Relaxed structures: AgZnAlSe3

The Zn and Al atoms of AgZnAlSe3 were arranged in different patterns on the sites that they share. All patterns used one cell of 12 atoms with 4 of these sites, and the atoms and the lattice relaxed.

AgZnAlSe3 (Cm), Cm order with 71% unlike pairs, relaxed in HSE06:
{"group": "Cm", "cell": {"a": 13.6, "b": 4.011, "c": 5.938, "beta": 115.89}, "sites": [["Ag", "2a", 0.4997, 0.5, 0.0032], ["Al", "2a", 0.3357, 0, 0.3446], ["Se", "2a", 0.1803, 0, 0.4337], ["Se", "2a", 0.3237, 0.5, 0.0937], ["Se", "2a", 0.4999, 0, 0.7112], ["Zn", "2a", 0.1672, 0.5, 0.6591]]}

AgZnAlSe3 (Cm), Cm order with 71% unlike pairs, relaxed in PBEsol:
{"group": "Cm", "cell": {"a": 13.439, "b": 3.987, "c": 5.848, "beta": 115.76}, "sites": [["Ag", "2a", 0.0005, 0, 0.0034], ["Al", "2a", 0.164, 0.5, 0.6726], ["Se", "2a", 0.1748, 0, 0.4387], ["Se", "2a", 0.3227, 0.5, 0.0761], ["Se", "2a", 0.4985, 0, 0.7167], ["Zn", "2a", 0.3329, 0, 0.3247]]}

AgZnAlSe3 (Cm), Cm order with 71% unlike pairs, relaxed in r2SCAN:
{"group": "Cm", "cell": {"a": 13.547, "b": 3.995, "c": 5.918, "beta": 115.87}, "sites": [["Ag", "2a", 0.0002, 0, 0.0051], ["Al", "2a", 0.1642, 0.5, 0.6726], ["Se", "2a", 0.1766, 0, 0.4448], ["Se", "2a", 0.3199, 0.5, 0.0743], ["Se", "2a", 0.4994, 0, 0.7109], ["Zn", "2a", 0.3329, 0, 0.3246]]}

AgZnAlSe3 (Cc), relaxed in PBEsol:
{"group": "Cc", "cell": {"a": 7.063, "b": 12.132, "c": 7.06, "beta": 111.07}, "sites": [["Ag", "4a", 0.2481, 0.2469, 0.5007], ["Al", "4a", 0.2571, 0.0834, 0.0052], ["Se", "4a", 0.1208, 0.4245, 0.6236], ["Se", "4a", 0.1217, 0.0721, 0.6343], ["Se", "4a", 0.1409, 0.2462, 0.1084], ["Zn", "4a", 0.2423, 0.4142, 0.9941]]}

AgZnAlSe3 (Cc), relaxed in r2SCAN:
{"group": "Cc", "cell": {"a": 7.121, "b": 12.228, "c": 7.114, "beta": 111.45}, "sites": [["Ag", "4a", 0.2519, 0.2484, 0.4982], ["Al", "4a", 0.2422, 0.0825, 0.9952], ["Se", "4a", 0.3548, 0.2445, 0.895], ["Se", "4a", 0.3768, 0.0701, 0.3638], ["Se", "4a", 0.3814, 0.4273, 0.3758], ["Zn", "4a", 0.2565, 0.4133, 0.0058]]}

AgZnAlSe3 (Cm), Cm order with 57% unlike pairs, relaxed in HSE06:
{"group": "Cm", "cell": {"a": 7.157, "b": 12.252, "c": 7.168, "beta": 111.47}, "sites": [["Ag", "2a", 0.0075, 0.5, 0.5057], ["Ag", "2a", 0.496, 0.5, 0.994], ["Al", "4b", 0.0017, 0.1666, 0.511], ["Se", "2a", 0.0985, 0, 0.3963], ["Se", "2a", 0.1097, 0.5, 0.8944], ["Se", "4b", 0.126, 0.1752, 0.8675], ["Se", "4b", 0.1346, 0.3173, 0.3727], ["Zn", "4b", 0.4953, 0.1649, 0.9875]]}

AgZnAlSe3 (Cm), Cm order with 57% unlike pairs, relaxed in PBEsol:
{"group": "Cm", "cell": {"a": 7.077, "b": 12.127, "c": 7.074, "beta": 111.24}, "sites": [["Ag", "2a", 0.0073, 0.5, 0.5054], ["Ag", "2a", 0.495, 0.5, 0.9926], ["Al", "4b", 0.0017, 0.1662, 0.5107], ["Se", "2a", 0.1047, 0, 0.3914], ["Se", "2a", 0.111, 0.5, 0.8926], ["Se", "4b", 0.1267, 0.1742, 0.8723], ["Se", "4b", 0.1306, 0.3211, 0.3713], ["Zn", "4b", 0.4955, 0.1648, 0.9885]]}

AgZnAlSe3 (Cm), Cm order with 57% unlike pairs, relaxed in r2SCAN:
{"group": "Cm", "cell": {"a": 7.134, "b": 12.212, "c": 7.138, "beta": 111.66}, "sites": [["Ag", "2a", 0.0025, 0, 0.0073], ["Ag", "2a", 0.4905, 0, 0.4953], ["Al", "4b", 0.4977, 0.3335, 0.4892], ["Se", "2a", 0.3899, 0, 0.1052], ["Se", "2a", 0.3996, 0.5, 0.6041], ["Se", "4b", 0.366, 0.1821, 0.6284], ["Se", "4b", 0.3723, 0.3241, 0.1309], ["Zn", "4b", 0.0037, 0.3353, 0.0118]]}
